Relaxed surfaces of HgZn2Te3 (Cc)

Miller indices refer to the conventional cell with roughly a = 7.7 Å, b = 13.4 Å, c = 7.7 Å, beta = 109.3°. A slab's termination, or an adsorbate's site, needn't be the most stable one. Unless it was free, the lattice is the bulk crystal's, which may come from another functional.

A (010) slab (4 Hg, 12 Te and 8 Zn atoms), relaxed in r2SCAN+rVV10:
24
Lattice="7.6033 0 0 -2.5066 7.1847 0 0 0 25.3121" pbc="T T F"
Te 6.341 0.767 6.948
Te 1.44 4.54 7.012
Hg -0.958 3.387 7.762
Zn 1.589 6.996 7.76
Zn 7.513 0.07 9.181
Te 2.394 1.012 9.268
Zn 2.468 3.679 9.257
Te 4.937 4.627 9.557
Te 6.345 1.041 11.375
Te 1.21 4.415 11.5
Hg 3.715 0.045 11.607
Zn 6.277 3.663 11.636
Hg 7.517 0.045 13.705
Zn 2.475 3.663 13.676
Te 5.011 4.415 13.813
Te 2.544 1.041 13.937
Te 1.135 4.627 15.755
Te 6.195 1.012 16.044
Zn 3.711 0.07 16.131
Zn 6.27 3.679 16.055
Hg 2.844 3.387 17.55
Zn -2.213 6.996 17.552
Te 5.241 4.54 18.3
Te 2.54 0.767 18.364

A (101) slab (10 Hg, 30 Te and 20 Zn atoms), relaxed in r2SCAN+rVV10 with the first 12 atoms held:
60
Lattice="12.4028 0 0 0 13.2197 0 0 0 23.2917" pbc="T T F"
Te 7.807 7.694 11.534
Te 1.605 12.136 11.534
Zn 3.09 1.098 11.646
Hg 9.294 1.147 11.633
Hg 3.093 5.463 11.633
Zn 9.291 5.512 11.646
Te 1.459 3.167 11.656
Te 7.661 3.443 11.656
Zn 9.298 9.864 11.654
Zn 3.096 9.965 11.654
Te 1.567 7.832 11.757
Te 7.768 11.997 11.757
Te 1.565 7.69 6.921
Te 7.766 12.14 6.921
Te 7.536 3.131 7.112
Te 1.335 3.479 7.112
Te 7.56 7.898 7.09
Te 1.358 11.932 7.09
Hg 2.571 1.096 7.759
Zn 8.912 1.061 7.797
Zn 2.711 5.549 7.797
Hg 8.772 5.514 7.759
Zn 2.675 9.834 7.819
Zn 8.877 9.996 7.819
Hg 0.115 7.717 9.314
Hg 6.317 12.112 9.314
Te 10.966 1.087 9.35
Zn 0.045 3.295 9.388
Zn 6.247 3.315 9.388
Te 4.765 5.523 9.35
Zn 6.239 7.736 9.357
Zn 0.038 12.093 9.357
Te 4.615 9.823 9.506
Te 10.817 10.007 9.506
Te 4.686 1.196 9.558
Te 10.887 5.413 9.558
Te 4.72 1.086 13.724
Te 10.922 5.524 13.724
Te 10.81 9.798 13.809
Te 4.609 10.032 13.809
Te 10.923 1.186 13.95
Zn 6.231 3.25 13.918
Zn 0.029 3.359 13.918
Te 4.722 5.424 13.95
Zn 0.021 7.697 13.926
Zn 6.222 12.133 13.926
Hg 6.341 7.77 13.976
Hg 0.14 12.059 13.976
Zn 8.842 1.07 15.447
Zn 2.641 5.539 15.447
Zn 2.662 9.888 15.489
Zn 8.864 9.941 15.489
Hg 2.643 1.104 15.576
Hg 8.844 5.506 15.576
Te 1.43 7.712 16.137
Te 7.632 12.117 16.137
Te 7.529 3.154 16.193
Te 1.327 3.455 16.193
Te 7.681 7.862 16.442
Te 1.479 11.968 16.442

A (33-1) slab (10 Hg, 30 Te and 20 Zn atoms), relaxed in r2SCAN+rVV10 with the first 12 atoms held:
60
Lattice="7.6266 0 0 -0.0477 21.5368 0 0 0 23.2951" pbc="T T F"
Te 5.973 4.555 11.527
Zn 6.007 7.2 11.633
Te 0.881 8.001 11.561
Hg 0.914 10.809 11.643
Zn 0.986 0.031 11.659
Zn 3.513 3.621 11.655
Te 3.625 11.591 11.682
Hg 3.527 14.399 11.689
Te 6.188 15.324 11.664
Zn 6.071 17.968 11.683
Te 3.448 0.982 11.751
Te 0.897 18.929 11.769
Te 3.482 0.7 6.902
Te 0.862 18.875 6.937
Te 6.314 4.3 7.052
Te 1.235 8.14 7.114
Te 6.085 15.21 7.142
Te 3.597 11.637 7.174
Hg 3.837 3.302 7.771
Hg 6.466 6.948 7.803
Zn 6.359 17.693 7.798
Zn 1.196 21.298 7.771
Zn 1.344 10.602 7.875
Zn 3.859 14.113 7.85
Hg 2.076 18.042 9.32
Hg 4.706 0.088 9.352
Zn 7.327 3.654 9.385
Zn 2.21 7.248 9.377
Zn 4.721 10.801 9.388
Te 7.2 11.754 9.354
Zn 7.225 14.402 9.363
Te 2.112 15.211 9.383
Te 7.415 0.989 9.507
Te 4.812 18.792 9.522
Te 2.177 4.587 9.576
Te 4.693 8.158 9.559
Te 7.246 0.879 13.743
Te 4.642 18.932 13.718
Te 4.885 8.156 13.822
Zn 4.742 0.052 13.911
Te 2.344 4.452 13.866
Zn 4.774 10.799 13.941
Te 7.234 11.776 13.929
Te 2.11 15.358 13.94
Hg 7.212 3.704 13.955
Hg 2.179 7.276 14.001
Zn 7.246 14.429 13.95
Zn 2.161 18.025 13.966
Zn 3.78 14.076 15.425
Zn 4.003 3.405 15.529
Zn 1.27 10.565 15.479
Hg 6.358 17.717 15.516
Hg 1.386 21.353 15.54
Zn 6.421 7.033 15.555
Te 3.543 11.598 16.113
Te 3.865 0.925 16.229
Te 6.035 15.052 16.192
Te 1.178 18.706 16.305
Te 6.131 4.602 16.377
Te 0.972 8.16 16.366

A (22-1) slab (8 Hg, 24 Te and 16 Zn atoms), relaxed in r2SCAN+rVV10 with the first 18 atoms held:
48
Lattice="7.6266 0 0 -1.2972 14.5335 0 0 0 26.7966" pbc="T T F"
Zn 4.821 12.422 11.009
Te 4.939 9.806 11.39
Hg 2.278 8.894 11.555
Te 2.375 6.117 11.972
Hg -0.335 5.339 12.053
Te 7.258 2.55 12.396
Zn 4.757 1.77 12.588
Te 3.426 13.673 12.883
Zn 0.967 12.769 13.151
Te 0.902 10.175 13.645
Zn 6.066 9.221 13.698
Te 6.025 6.629 14.206
Zn 3.572 5.667 14.267
Te 3.689 3.05 14.648
Hg 1.028 2.139 14.812
Te -0.171 13.895 15.23
Hg 4.745 13.117 15.31
Te 4.711 10.328 15.654
Te 4.698 9.251 7.003
Te 2.316 5.455 7.539
Zn 2.693 7.997 7.793
Te -0.039 2.041 8.021
Zn 0.073 4.581 8.416
Te 3.914 12.734 8.529
Hg 5.221 0.906 8.939
Zn 5.855 8.623 9.147
Te 0.82 9.265 9.147
Hg 1.454 11.949 9.361
Te 5.943 5.981 9.689
Zn 3.49 5.007 9.812
Zn 0.975 1.478 10.344
Te 3.437 2.43 10.442
Te -0.33 13.41 10.961
Zn 2.149 9.642 15.912
Te 2.115 6.947 16.107
Zn -0.366 6.068 16.498
Te 7.255 3.403 16.926
Zn 4.711 2.582 17.013
Te 3.243 14.446 17.302
Hg 6.47 9.514 17.613
Zn 0.786 13.164 17.554
Hg 3.835 6.067 18.038
Te 1.275 10.71 18.154
Zn 1.383 2.462 18.558
Zn 5.26 14.429 18.684
Te 6.306 7.017 18.763
Te 3.604 3.527 19.193
Te 1.164 0.072 19.65
